Relaxed structures from a DFT study of WO2 (Pnma)

They can include metastable forms and reference structures, such as a clean host or a free molecule. Learned potentials proposed many of the starting structures, and made any amorphous part.

A crystal (WO2), relaxed in rev-vdW-DF2:
{"group": "P2_1/c", "cell": {"a": 5.584, "b": 4.917, "c": 5.688, "beta": 120.54}, "sites": [["O", "4e", 0.109, 0.6992, 0.202], ["O", "4e", 0.3872, 0.2207, 0.266], ["W", "4e", 0.2696, 0.5065, 0.986]]}

A crystal (WO2), relaxed in rev-vdW-DF2:
{"group": "Pnma", "cell": {"a": 9.736, "b": 8.473, "c": 4.783}, "sites": [["O", "4c", 0.0404, 0.25, 0.2444], ["O", "4c", 0.206, 0.25, 0.8044], ["O", "8d", 0.0443, 0.5864, 0.2759], ["O", "8d", 0.1996, 0.5729, 0.7739], ["W", "4c", 0.1347, 0.75, 0.0198], ["W", "8d", 0.1334, 0.1001, 0.5077]]}
